Relaxed structures from a DFT study of these cases:
- bulk tetragonal (P4mm) BaTiO3; stress-free
- bulk CsCl-type IrAl; stress-free
- a shorted capacitor of tetragonal (P4mm) BaTiO3 (001) between Ir-ended IrAl(001) electrodes; 17 cation planes thick, ending in TiO2, CsCl-type IrAl strained to fit the film, abrupt single-domain model

They can include metastable forms, forms that only their symmetry keeps from distorting, and reference structures, such as a clean host or a free molecule. Many lattices were held, and may come from another functional. Learned potentials proposed many of the starting structures, and made any amorphous part.

A periodic stack of film and electrode (6 Al, 8 Ba, 8 Ir, 26 O and 9 Ti atoms), relaxed in r2SCAN+rVV10 with its third lattice vector free:
57
Lattice="3.9652 0 0 0 3.9652 0 0 0 45.5644" pbc="T T T"
O 1.983 0 1.9
O 0 1.983 1.9
Ti 1.983 1.983 2.013
O 1.983 1.983 3.878
Ba 0 0 3.973
O 1.983 0 5.946
O 0 1.983 5.946
Ti 1.983 1.983 6.059
O 1.983 1.983 7.922
Ba 0 0 8.015
O 1.983 0 9.988
O 0 1.983 9.988
Ti 1.983 1.983 10.101
O 1.983 1.983 11.963
Ba 0 0 12.055
O 1.983 0 14.024
O 0 1.983 14.024
Ti 1.983 1.983 14.137
O 1.983 1.983 15.999
Ba 0 0 16.09
O 1.983 0 18.056
O 0 1.983 18.056
Ti 1.983 1.983 18.167
O 1.983 1.983 20.031
Ba 0 0 20.121
O 1.983 0 22.088
O 0 1.983 22.088
Ti 1.983 1.983 22.195
Ba 0 0 24.149
O 1.983 1.983 24.066
O 1.983 0 26.118
O 0 1.983 26.118
Ti 1.983 1.983 26.212
O 1.983 1.983 28.104
Ba 0 0 28.165
O 1.983 0 30.057
O 0 1.983 30.057
Ti 1.983 1.983 30.179
Ir 1.983 0 32.142
Ir 0 1.983 32.142
Al 0 0 33.589
Al 1.983 1.983 33.636
Ir 1.983 0 35.213
Ir 0 1.983 35.213
Al 0 0 36.777
Al 1.983 1.983 36.778
Ir 1.983 0 38.34
Ir 0 1.983 38.34
Al 1.983 1.983 39.922
Al 0 0 39.956
Ir 1.983 0 41.403
Ir 0 1.983 41.403
O 1.983 0 43.486
O 0 1.983 43.486
Ti 1.983 1.983 43.526
O 1.983 1.983 45.404
Ba 0 0 45.5
